Relaxed crystal structures

Tl2GeSe3 (P-1), relaxed in HSEsol:
{"group": "P-1", "cell": {"a": 6.84, "b": 6.946, "c": 8.705, "alpha": 90.53, "beta": 111.11, "gamma": 113.97}, "sites": [["Tl", "2i", 0.1166, 0.4475, 0.3294], ["Tl", "2i", 0.2603, 0.1776, 0.8963], ["Ge", "2i", 0.4312, 0.0493, 0.3143], ["Se", "2i", 0.2225, 0.9609, 0.4927], ["Se", "2i", 0.236, 0.7805, 0.0823], ["Se", "2i", 0.4842, 0.606, 0.7358]]}

Li2BaGeSe4 (I-42m), relaxed in HSEsol:
{"group": "I-42m", "cell": {"a": 6.934, "c": 8.298}, "sites": [["Ge", "2a", 0, 0, 0], ["Ba", "2b", 0, 0, 0.5], ["Li", "4d", 0, 0.5, 0.25], ["Se", "8i", 0.1948, 0.1948, 0.1631]]}

Li2MgGeSe4 (I-4), relaxed in HSEsol:
{"group": "I-4", "cell": {"a": 5.89, "c": 10.982}, "sites": [["Li", "2a", 0, 0, 0], ["Ge", "2b", 0, 0, 0.5], ["Li", "2c", 0, 0.5, 0.25], ["Mg", "2d", 0, 0.5, 0.75], ["Se", "8g", 0.2635, 0.2718, 0.1208]]}

Li4GeSe4 (P-43m), relaxed in HSEsol:
{"group": "P-43m", "cell": {"a": 5.701}, "sites": [["Ge", "1a", 0, 0, 0], ["Li", "1b", 0.5, 0.5, 0.5], ["Li", "3c", 0, 0.5, 0.5], ["Se", "4e", 0.2394, 0.2394, 0.2394]]}

Li2ZnGeSe4 (I-4), relaxed in HSEsol:
{"group": "I-4", "cell": {"a": 5.836, "c": 10.696}, "sites": [["Li", "2a", 0, 0, 0], ["Ge", "2b", 0, 0, 0.5], ["Li", "2c", 0, 0.5, 0.25], ["Zn", "2d", 0, 0.5, 0.75], ["Se", "8g", 0.2698, 0.2618, 0.1247]]}

Li2CdGeSe4 (I-4), relaxed in HSEsol:
{"group": "I-4", "cell": {"a": 5.898, "c": 11.148}, "sites": [["Li", "2a", 0, 0, 0], ["Ge", "2b", 0, 0, 0.5], ["Li", "2c", 0, 0.5, 0.25], ["Cd", "2d", 0, 0.5, 0.75], ["Se", "8g", 0.258, 0.2764, 0.1182]]}

Mg2GeSe4 (I-4), relaxed in HSEsol:
{"group": "I-4", "cell": {"a": 5.621, "c": 11.288}, "sites": [["Mg", "2a", 0, 0, 0], ["Ge", "2b", 0, 0, 0.5], ["Mg", "2d", 0, 0.5, 0.75], ["Se", "8g", 0.246, 0.2913, 0.1294]]}

LiAlGeSe4 (I-4), relaxed in HSEsol:
{"group": "I-4", "cell": {"a": 5.744, "c": 10.191}, "sites": [["Li", "2a", 0, 0, 0], ["Ge", "2b", 0, 0, 0.5], ["Al", "2d", 0, 0.5, 0.75], ["Se", "8g", 0.2592, 0.2719, 0.1355]]}

Li2MgGeSe4 (I-42m), relaxed in HSEsol:
{"group": "I-42m", "cell": {"a": 5.689, "c": 11.598}, "sites": [["Ge", "2a", 0, 0, 0], ["Mg", "2b", 0, 0, 0.5], ["Li", "4d", 0, 0.5, 0.25], ["Se", "8i", 0.2318, 0.2318, 0.1233]]}

Li2CaGeSe4 (I-4), relaxed in HSEsol:
{"group": "I-4", "cell": {"a": 5.991, "c": 11.645}, "sites": [["Li", "2a", 0, 0, 0], ["Ge", "2b", 0, 0, 0.5], ["Li", "2c", 0, 0.5, 0.25], ["Ca", "2d", 0, 0.5, 0.75], ["Se", "8g", 0.2503, 0.2926, 0.1128]]}

Li4GeSe4 (I-42m), relaxed in HSEsol:
{"group": "I-42m", "cell": {"a": 5.981, "c": 11.535}, "sites": [["Ge", "2a", 0, 0, 0], ["Li", "4c", 0, 0.5, 0], ["Li", "4d", 0, 0.5, 0.25], ["Se", "8i", 0.2278, 0.2278, 0.117]]}

Li4GeSe4 (I222), relaxed in HSEsol:
{"group": "I222", "cell": {"a": 5.976, "b": 5.912, "c": 11.117}, "sites": [["Ge", "2a", 0, 0, 0], ["Li", "2c", 0, 0, 0.5], ["Li", "2d", 0, 0.5, 0], ["Li", "4j", 0, 0.5, 0.263], ["Se", "8k", 0.2232, 0.2345, 0.1222]]}

LiCaGeSe3 (P-31m), relaxed in HSEsol:
{"group": "P-31m", "cell": {"a": 6.763, "c": 7.056}, "sites": [["Ca", "2c", "1/3", "2/3", 0], ["Li", "2d", "1/3", "2/3", 0.5], ["Ge", "2e", 0, 0, 0.1728], ["Se", "6k", 0.3343, 0, 0.266]]}

LiSrGeSe3 (P-31m), relaxed in HSEsol:
{"group": "P-31m", "cell": {"a": 6.931, "c": 7.202}, "sites": [["Sr", "2c", "1/3", "2/3", 0], ["Li", "2d", "1/3", "2/3", 0.5], ["Ge", "2e", 0, 0, 0.1731], ["Se", "6k", 0.3245, 0, 0.273]]}

LiMgGeSe3 (P-31m), relaxed in HSEsol:
{"group": "P-31m", "cell": {"a": 6.539, "c": 6.88}, "sites": [["Mg", "2c", "1/3", "2/3", 0], ["Li", "2d", "1/3", "2/3", 0.5], ["Ge", "2e", 0, 0, 0.1727], ["Se", "6k", 0.3484, 0, 0.2519]]}

Li4GeSe4 (I-42m), relaxed in HSEsol:
{"group": "I-42m", "cell": {"a": 6.205, "c": 10.422}, "sites": [["Ge", "2a", 0, 0, 0], ["Li", "4c", 0, 0.5, 0], ["Li", "4e", 0, 0, 0.3027], ["Se", "8i", 0.2132, 0.2132, 0.1338]]}

Li4GeSe4 (Fmm2), relaxed in r2SCAN:
{"group": "Fmm2", "cell": {"a": 8.521, "b": 8.22, "c": 11.364}, "sites": [["Ge", "4a", 0, 0, 0], ["Li", "4a", 0, 0, 0.5231], ["Li", "4a", 0, 0, 0.2655], ["Li", "8b", 0.25, 0.25, 0.2554], ["Se", "8d", 0.223, 0, 0.1249], ["Se", "8c", 0, 0.2343, 0.8796]]}

BaAl2GeSe6 (P1), relaxed in HSEsol:
{"group": "P1", "cell": {"a": 6.604, "b": 6.442, "c": 6.511, "alpha": 99.02, "beta": 99.11, "gamma": 102.38}, "sites": [["Ba", "1a", 0, 0, 0], ["Ge", "1a", 0.4322, 0.6109, 0.1735], ["Al", "1a", 0.1586, 0.4576, 0.6012], ["Al", "1a", 0.5753, 0.1938, 0.4621], ["Se", "1a", 0.5246, 0.2793, 0.1171], ["Se", "1a", 0.0966, 0.5542, 0.2608], ["Se", "1a", 0.2377, 0.1164, 0.5508], ["Se", "1a", 0.7113, 0.8763, 0.4002], ["Se", "1a", 0.4023, 0.7487, 0.8589], ["Se", "1a", 0.8449, 0.4207, 0.7371]]}

Li2CdGeSe4 (I-42m), relaxed in HSEsol:
{"group": "I-42m", "cell": {"a": 5.742, "c": 11.556}, "sites": [["Ge", "2a", 0, 0, 0], ["Cd", "2b", 0, 0, 0.5], ["Li", "4d", 0, 0.5, 0.25], ["Se", "8i", 0.2276, 0.2276, 0.1255]]}

Li2CdGeSe4 (P-42m), relaxed in HSEsol:
{"group": "P-42m", "cell": {"a": 5.702, "c": 5.924}, "sites": [["Ge", "1a", 0, 0, 0], ["Cd", "1d", 0.5, 0.5, 0], ["Li", "2f", 0.5, 0, 0.5], ["Se", "4n", 0.2298, 0.2298, 0.2457]]}
